Relaxed structures: F-43m CuI(100) on I-42d CuBSe2(110)

6 cells of CuI(100) on 3 of CuBSe2(110), with [010] along [1-11]; the film is strained by +4.8% and −4.2% in the plane and −0.2% along its normal. The learned potential PET-MAD placed the film on the substrate, for up to three pairs of terminations. DFT then relaxed up to 6 Å on each side of the interface, with the rest of the substrate held and the rest of the film rigid, and the same atoms of each slab alone.

The interface (30 B, 72 Cu, 42 I and 60 Se atoms), relaxed in r2SCAN+rVV10:
204
Lattice="6.0952 0 0 1.4964 17.6979 0 0 0 51.84" pbc="T T F"
Se 5.229 0.95 6.552
Se 3.696 6.85 6.552
Se 2.163 12.749 6.552
Se 1.321 3.395 7.206
Se 5.883 9.294 7.206
Se 4.35 15.193 7.206
Cu 1.894 5.713 7.483
Cu 6.456 11.612 7.483
Cu 4.923 17.512 7.483
B 5.563 2.562 7.551
B 4.03 8.461 7.551
B 2.497 14.36 7.551
Cu 5.966 0.221 8.716
Se 4.337 3.617 8.747
Cu 4.433 6.12 8.716
Se 2.804 9.516 8.747
Cu 2.9 12.02 8.716
Se 7.366 15.415 8.747
B 2.36 2.938 8.927
B 0.827 8.837 8.927
B 5.389 14.736 8.927
Se 2.181 0.868 9.134
Se 0.648 6.767 9.134
Se 5.21 12.666 9.134
Se 1.467 3.819 10.627
Se 6.029 9.718 10.627
Se 4.496 15.617 10.627
Cu 5.363 2.962 10.808
B 1.508 5.894 10.806
Cu 3.83 8.861 10.808
B 6.07 11.793 10.806
Cu 2.297 14.76 10.808
B 4.537 17.693 10.806
Se 5.033 0.606 10.941
Se 3.499 6.506 10.941
Se 1.967 12.405 10.941
Se 1.989 0.601 12.485
Se 6.551 6.501 12.485
Se 5.018 12.4 12.485
B 0 0 12.657
Cu 2.281 2.95 12.657
B 4.562 5.899 12.657
Cu 0.748 8.849 12.657
B 3.029 11.799 12.657
Cu 5.31 14.748 12.657
Se 4.48 3.823 12.829
Se 2.947 9.722 12.829
Se 1.415 15.622 12.829
Se 5.247 0.873 14.349
Se 3.714 6.773 14.349
Se 2.181 12.672 14.349
Cu 3.048 0 14.521
B 5.329 2.95 14.521
Cu 1.515 5.899 14.521
B 3.796 8.849 14.521
Cu 6.077 11.799 14.521
B 2.263 14.748 14.521
Se 1.222 3.551 14.693
Se 5.785 9.45 14.693
Se 4.252 15.35 14.693
Se 4.27 3.551 16.214
Se 2.737 9.45 16.214
Se 7.299 15.35 16.214
Cu 0 0 16.386
B 2.281 2.95 16.386
Cu 4.562 5.899 16.386
B 0.748 8.849 16.386
Cu 3.029 11.799 16.386
B 5.31 14.748 16.386
Se 2.199 0.873 16.558
Se 0.666 6.773 16.558
Se 5.229 12.672 16.558
Se 1.433 3.823 18.078
Se 5.995 9.722 18.078
Se 4.462 15.622 18.078
B 3.048 0 18.25
Cu 5.329 2.95 18.25
B 1.515 5.899 18.25
Cu 3.796 8.849 18.25
B 6.077 11.799 18.25
Cu 2.263 14.748 18.25
Se 5.037 0.601 18.422
Se 3.503 6.501 18.422
Se 1.971 12.4 18.422
Se 6.545 6.504 19.949
Se 1.981 0.597 19.955
Se 5.006 12.393 19.97
Cu 2.284 2.959 20.118
B 4.558 5.876 20.111
Cu 0.751 8.865 20.129
B 3.008 11.773 20.112
Cu 5.312 14.752 20.126
B 7.582 17.674 20.092
Se 4.49 3.813 20.274
Se 2.961 9.7 20.294
Se 1.423 15.603 20.265
Se 5.245 0.875 21.753
Se 3.752 6.759 21.814
Se 2.186 12.666 21.799
B 5.397 2.953 21.955
B 3.867 8.837 21.987
B 2.324 14.76 21.956
Cu 1.444 6.201 22.134
Cu 2.927 0.345 22.207
Se 1.251 3.643 22.156
Se 5.819 9.544 22.186
Cu 5.939 12.112 22.21
Se 4.273 15.48 22.155
B 2.497 2.45 23.216
B 0.978 8.359 23.234
B 5.521 14.36 23.252
Cu 1.738 17.498 23.508
Cu 3.329 11.602 23.582
Se 4.318 3.287 23.674
Se 2.795 9.214 23.718
Se 7.362 15.178 23.666
Cu 4.499 5.66 23.819
Se 6.634 6.743 24.228
Se 2.091 0.925 24.343
Se 5.217 12.792 24.381
Cu 2.329 6.506 25.76
Cu 3.435 12.57 25.983
Cu 2.529 1.081 26.935
I 4.031 5.161 26.982
I 5.181 16.616 27.147
I 0.458 2.373 27.191
I 1.717 13.904 27.176
I 4.633 10.769 27.265
I 1.242 8.186 27.39
Cu 2.418 3.564 28.417
Cu 5.036 0.66 28.508
Cu 5.672 6.56 28.527
Cu 6.17 12.406 28.557
Cu 3.356 15.359 28.578
Cu 2.949 9.539 28.752
I 1.012 5.077 30.134
I 1.98 16.921 30.133
I 3.757 2.18 30.163
I 4.332 7.984 30.24
I 1.486 11.019 30.241
I 4.802 13.919 30.182
Cu 2.146 0.668 31.552
Cu 5.443 3.617 31.552
Cu 2.645 6.567 31.552
Cu 5.942 9.517 31.552
Cu 3.143 12.466 31.552
Cu 6.441 15.416 31.552
I 0.748 2.144 33.153
I 4.045 5.093 33.153
I 1.246 8.043 33.153
I 4.543 10.993 33.153
I 1.745 13.942 33.153
I 5.042 16.892 33.153
Cu 5.194 0.668 34.539
Cu 2.395 3.617 34.539
Cu 5.692 6.567 34.539
Cu 2.894 9.517 34.539
Cu 6.191 12.466 34.539
Cu 3.393 15.416 34.539
I 3.795 2.144 36.139
I 0.997 5.093 36.139
I 4.294 8.043 36.139
I 1.496 10.993 36.139
I 4.793 13.942 36.139
I 1.995 16.892 36.139
Cu 2.146 0.668 37.526
Cu 5.443 3.617 37.526
Cu 2.645 6.567 37.526
Cu 5.942 9.517 37.526
Cu 3.143 12.466 37.526
Cu 6.441 15.416 37.526
I 0.748 2.144 39.126
I 4.045 5.093 39.126
I 1.246 8.043 39.126
I 4.543 10.993 39.126
I 1.745 13.942 39.126
I 5.042 16.892 39.126
Cu 5.194 0.668 40.513
Cu 2.395 3.617 40.513
Cu 5.692 6.567 40.513
Cu 2.894 9.517 40.513
Cu 6.191 12.466 40.513
Cu 3.393 15.416 40.513
I 1.007 5.093 42.092
I 1.506 10.992 42.092
I 2.004 16.892 42.092
I 3.812 2.138 42.151
I 4.311 8.037 42.151
I 4.81 13.936 42.151
Cu 2.165 0.607 43.659
Cu 5.551 3.594 43.659
Cu 2.664 6.506 43.659
Cu 6.05 9.494 43.659
Cu 3.163 12.405 43.659
Cu 6.549 15.393 43.659
Cu 1.925 4.107 44.439
Cu 2.424 10.006 44.439
Cu 2.923 15.906 44.439
I 4.123 5.077 45.224
I 4.622 10.977 45.224
I 5.121 16.876 45.224
I 0.737 2.043 45.264
I 1.236 7.942 45.264
I 1.734 13.841 45.264

The strained slab of F-43m CuI(100) alone (42 Cu and 42 I atoms), relaxed in r2SCAN+rVV10:
84
Lattice="6.0952 0 0 1.4964 17.6979 0 0 0 32" pbc="T T F"
I 0.695 2.309 6.891
I 4.155 5.068 6.931
I 1.195 8.208 6.89
I 4.653 10.968 6.931
I 1.692 14.107 6.888
I 5.149 16.869 6.93
Cu 1.494 0.119 7.786
Cu 1.999 6.02 7.791
Cu 2.497 11.921 7.791
Cu 5.219 0.748 8.277
Cu 2.449 3.614 8.286
Cu 5.718 6.649 8.278
Cu 2.946 9.515 8.285
Cu 6.218 12.546 8.279
Cu 3.445 15.412 8.284
I 3.796 2.147 10.004
I 4.293 8.048 10.004
I 4.792 13.947 10.004
I 0.991 5.097 10.056
I 1.489 10.996 10.057
I 1.988 16.895 10.057
Cu 2.132 0.67 11.4
Cu 5.429 3.62 11.4
Cu 2.631 6.57 11.4
Cu 5.928 9.519 11.4
Cu 3.13 12.469 11.4
Cu 6.427 15.418 11.4
I 0.734 2.146 13
I 4.031 5.096 13
I 1.233 8.045 13
I 4.53 10.995 13
I 1.731 13.945 13
I 5.028 16.894 13
Cu 5.18 0.67 14.386
Cu 2.381 3.62 14.386
Cu 5.678 6.57 14.386
Cu 2.88 9.519 14.386
Cu 6.177 12.469 14.386
Cu 3.379 15.418 14.386
I 3.781 2.146 15.987
I 0.983 5.096 15.987
I 4.28 8.045 15.987
I 1.482 10.995 15.987
I 4.779 13.945 15.987
I 1.981 16.894 15.987
Cu 2.132 0.67 17.373
Cu 5.429 3.62 17.373
Cu 2.631 6.57 17.373
Cu 5.928 9.519 17.373
Cu 3.13 12.469 17.373
Cu 6.427 15.418 17.373
I 0.734 2.146 18.974
I 4.031 5.096 18.974
I 1.233 8.045 18.974
I 4.53 10.995 18.974
I 1.731 13.945 18.974
I 5.028 16.894 18.974
Cu 5.18 0.67 20.36
Cu 2.381 3.62 20.36
Cu 5.678 6.57 20.36
Cu 2.88 9.519 20.36
Cu 6.177 12.469 20.36
Cu 3.379 15.418 20.36
I 0.993 5.095 21.94
I 1.492 10.995 21.94
I 1.99 16.894 21.94
I 3.798 2.14 21.998
I 4.297 8.04 21.998
I 4.796 13.939 21.998
Cu 2.151 0.609 23.507
Cu 5.537 3.597 23.507
Cu 2.65 6.508 23.507
Cu 6.036 9.496 23.507
Cu 3.149 12.408 23.507
Cu 6.535 15.395 23.507
Cu 1.911 4.109 24.287
Cu 2.41 10.009 24.287
Cu 2.909 15.908 24.287
I 0.723 2.045 25.111
I 4.109 5.08 25.072
I 1.222 7.944 25.111
I 4.608 10.979 25.072
I 1.72 13.844 25.111
I 5.107 16.878 25.072

The interface (30 B, 72 Cu, 42 I and 60 Se atoms), relaxed in r2SCAN+rVV10:
204
Lattice="6.0952 0 0 1.4964 17.6979 0 0 0 56" pbc="T T F"
Se 5.229 0.95 7.104
Se 3.696 6.85 7.104
Se 2.163 12.749 7.104
Se 1.321 3.395 7.758
Se 5.883 9.294 7.758
Se 4.35 15.193 7.758
Cu 1.894 5.713 8.035
Cu 6.456 11.612 8.035
Cu 4.923 17.512 8.035
B 5.563 2.562 8.103
B 4.03 8.461 8.103
B 2.497 14.36 8.103
Cu 5.966 0.221 9.268
Se 4.337 3.617 9.299
Cu 4.433 6.12 9.268
Se 2.804 9.516 9.299
Cu 2.9 12.02 9.268
Se 7.366 15.415 9.299
B 2.36 2.938 9.478
B 0.827 8.837 9.478
B 5.389 14.736 9.478
Se 2.181 0.868 9.686
Se 0.648 6.767 9.686
Se 5.21 12.666 9.686
Se 1.467 3.819 11.178
Se 6.029 9.718 11.178
Se 4.496 15.617 11.178
Cu 5.363 2.962 11.36
B 1.508 5.894 11.358
Cu 3.83 8.861 11.36
B 6.07 11.793 11.358
Cu 2.297 14.76 11.36
B 4.537 17.693 11.358
Se 5.033 0.606 11.493
Se 3.499 6.506 11.493
Se 1.967 12.405 11.493
Se 1.989 0.601 13.037
Se 6.551 6.501 13.037
Se 5.018 12.4 13.037
B 0 0 13.209
Cu 2.281 2.95 13.209
B 4.562 5.899 13.209
Cu 0.748 8.849 13.209
B 3.029 11.799 13.209
Cu 5.31 14.748 13.209
Se 4.48 3.823 13.381
Se 2.947 9.722 13.381
Se 1.415 15.622 13.381
Se 5.247 0.873 14.901
Se 3.714 6.773 14.901
Se 2.181 12.672 14.901
Cu 3.048 0 15.073
B 5.329 2.95 15.073
Cu 1.515 5.899 15.073
B 3.796 8.849 15.073
Cu 6.077 11.799 15.073
B 2.263 14.748 15.073
Se 1.222 3.551 15.245
Se 5.785 9.45 15.245
Se 4.252 15.35 15.245
Se 4.27 3.551 16.765
Se 2.737 9.45 16.765
Se 7.299 15.35 16.765
Cu 0 0 16.938
B 2.281 2.95 16.938
Cu 4.562 5.899 16.938
B 0.748 8.849 16.938
Cu 3.029 11.799 16.938
B 5.31 14.748 16.938
Se 2.199 0.873 17.11
Se 0.666 6.773 17.11
Se 5.229 12.672 17.11
Se 1.433 3.823 18.63
Se 5.995 9.722 18.63
Se 4.462 15.622 18.63
B 3.048 0 18.802
Cu 5.329 2.95 18.802
B 1.515 5.899 18.802
Cu 3.796 8.849 18.802
B 6.077 11.799 18.802
Cu 2.263 14.748 18.802
Se 5.037 0.601 18.974
Se 3.503 6.501 18.974
Se 1.971 12.4 18.974
Se 1.984 0.59 20.526
Se 6.541 6.494 20.526
Se 5.012 12.392 20.525
Cu 2.294 2.947 20.658
B 4.544 5.879 20.654
Cu 0.753 8.854 20.668
B 3.014 11.78 20.655
Cu 5.325 14.753 20.665
B 7.577 17.674 20.652
Se 4.494 3.809 20.817
Se 2.956 9.708 20.825
Se 1.435 15.604 20.833
Se 5.237 0.868 22.319
Se 3.691 6.764 22.327
Se 2.173 12.669 22.33
B 5.403 2.945 22.492
B 3.854 8.84 22.512
B 2.344 14.745 22.523
Se 1.265 3.653 22.694
Se 5.813 9.531 22.716
Se 4.304 15.445 22.718
Cu 2.904 0.301 22.813
Cu 1.355 6.203 22.818
Cu 5.937 12.089 22.796
B 2.499 2.526 23.827
B 0.95 8.39 23.841
B 5.543 14.306 23.841
Cu 4.881 5.699 24.039
Cu 3.377 11.593 24.025
Cu 1.837 17.506 24.028
Se 4.361 3.354 24.209
Se 2.792 9.254 24.224
Se 1.293 15.166 24.246
Se 2.123 0.995 24.948
Se 5.177 12.757 24.942
Se 0.58 6.856 24.968
I 4.938 16.021 27.323
I 3.523 4.836 27.432
I 4.609 9.948 27.406
Cu 2.95 3.49 29.42
Cu 5.34 11.105 29.449
Cu 3.885 15.263 29.414
Cu 5.849 16.987 29.397
Cu 4.877 5.213 29.458
Cu 3.409 9.353 29.47
I 3.63 1.393 30.661
I 0.806 4.305 30.666
I 1.361 10.261 30.667
I 4.633 13.185 30.709
I 1.835 16.149 30.653
I 4.138 7.292 30.8
Cu 5.266 2.86 32.069
Cu 2.433 5.787 32.061
Cu 5.824 8.805 32.067
Cu 2.977 11.715 32.075
Cu 6.299 14.677 32.06
Cu 3.47 17.619 32.06
I 0.582 1.394 33.678
I 3.879 4.344 33.678
I 1.081 7.293 33.678
I 4.378 10.243 33.678
I 1.58 13.193 33.678
I 4.877 16.142 33.678
Cu 2.23 2.868 35.064
Cu 5.527 5.817 35.064
Cu 2.729 8.767 35.064
Cu 6.026 11.717 35.064
Cu 3.228 14.666 35.064
Cu 6.525 17.616 35.064
I 3.63 1.394 36.665
I 0.832 4.344 36.665
I 4.129 7.293 36.665
I 1.331 10.243 36.665
I 4.628 13.193 36.665
I 1.829 16.142 36.665
Cu 5.278 2.868 38.051
Cu 2.479 5.817 38.051
Cu 5.777 8.767 38.051
Cu 2.978 11.717 38.051
Cu 6.275 14.666 38.051
Cu 3.477 17.616 38.051
I 0.582 1.394 39.652
I 3.879 4.344 39.652
I 1.081 7.293 39.652
I 4.378 10.243 39.652
I 1.58 13.193 39.652
I 4.877 16.142 39.652
Cu 2.23 2.868 41.038
Cu 5.527 5.817 41.038
Cu 2.729 8.767 41.038
Cu 6.026 11.717 41.038
Cu 3.228 14.666 41.038
Cu 6.525 17.616 41.038
I 3.63 1.394 42.639
I 0.832 4.344 42.639
I 4.129 7.293 42.639
I 1.331 10.243 42.639
I 4.628 13.193 42.639
I 1.829 16.142 42.639
Cu 5.294 2.866 44.021
Cu 2.464 5.817 44.019
Cu 5.793 8.765 44.021
Cu 2.963 11.716 44.019
Cu 6.291 14.665 44.021
Cu 3.462 17.616 44.019
I 3.885 4.351 45.62
I 4.384 10.25 45.62
I 4.883 16.15 45.62
I 0.587 1.397 45.652
I 1.086 7.296 45.652
I 1.584 13.196 45.652
Cu 4.547 0.457 46.782
Cu 2.727 2.344 46.785
Cu 5.045 6.357 46.782
Cu 3.225 8.243 46.785
Cu 5.544 12.256 46.782
Cu 3.724 14.142 46.785
I 3.635 1.393 48.896
I 4.134 7.293 48.896
I 4.633 13.192 48.896

The strained slab of F-43m CuI(100) alone (42 Cu and 42 I atoms), relaxed in r2SCAN+rVV10:
84
Lattice="6.0952 0 0 1.4964 17.6979 0 0 0 35.84" pbc="T T F"
I 3.868 4.35 7.146
I 4.367 10.249 7.147
I 4.867 16.147 7.146
Cu 2.906 3.481 9.24
Cu 4.853 5.197 9.238
Cu 3.406 9.379 9.241
Cu 5.351 11.095 9.24
Cu 3.901 15.276 9.238
Cu 5.848 16.991 9.242
I 3.628 1.39 10.52
I 0.829 4.339 10.474
I 4.127 7.288 10.52
I 1.329 10.238 10.474
I 4.626 13.188 10.521
I 1.828 16.137 10.475
Cu 5.289 2.872 11.871
Cu 2.464 5.807 11.871
Cu 5.788 8.772 11.871
Cu 2.963 11.706 11.87
Cu 6.287 14.672 11.871
Cu 3.463 17.606 11.871
I 0.58 1.39 13.486
I 3.877 4.34 13.486
I 1.079 7.289 13.486
I 4.376 10.239 13.486
I 1.577 13.188 13.486
I 4.874 16.138 13.486
Cu 2.228 2.864 14.872
Cu 5.524 5.813 14.872
Cu 2.726 8.763 14.872
Cu 6.023 11.713 14.872
Cu 3.225 14.662 14.872
Cu 6.522 17.612 14.872
I 3.627 1.39 16.473
I 0.829 4.34 16.473
I 4.126 7.289 16.473
I 1.328 10.239 16.473
I 4.625 13.188 16.473
I 1.827 16.138 16.473
Cu 5.275 2.864 17.859
Cu 2.477 5.813 17.859
Cu 5.774 8.763 17.859
Cu 2.976 11.713 17.859
Cu 6.273 14.662 17.859
Cu 3.474 17.612 17.859
I 0.58 1.39 19.46
I 3.877 4.34 19.46
I 1.079 7.289 19.46
I 4.376 10.239 19.46
I 1.577 13.188 19.46
I 4.874 16.138 19.46
Cu 2.228 2.864 20.846
Cu 5.524 5.813 20.846
Cu 2.726 8.763 20.846
Cu 6.023 11.713 20.846
Cu 3.225 14.662 20.846
Cu 6.522 17.612 20.846
I 3.627 1.39 22.447
I 0.829 4.34 22.447
I 4.126 7.289 22.447
I 1.328 10.239 22.447
I 4.625 13.188 22.447
I 1.827 16.138 22.447
Cu 5.291 2.862 23.828
Cu 2.462 5.813 23.826
Cu 5.79 8.761 23.828
Cu 2.96 11.712 23.826
Cu 6.289 14.661 23.828
Cu 3.459 17.612 23.826
I 3.883 4.347 25.427
I 4.381 10.246 25.427
I 4.88 16.146 25.427
I 0.584 1.393 25.46
I 1.083 7.292 25.46
I 1.582 13.191 25.46
Cu 4.544 0.453 26.59
Cu 2.724 2.339 26.593
Cu 5.043 6.353 26.59
Cu 3.223 8.239 26.593
Cu 5.542 12.252 26.59
Cu 3.721 14.138 26.593
I 3.633 1.389 28.704
I 4.131 7.289 28.704
I 4.63 13.188 28.704
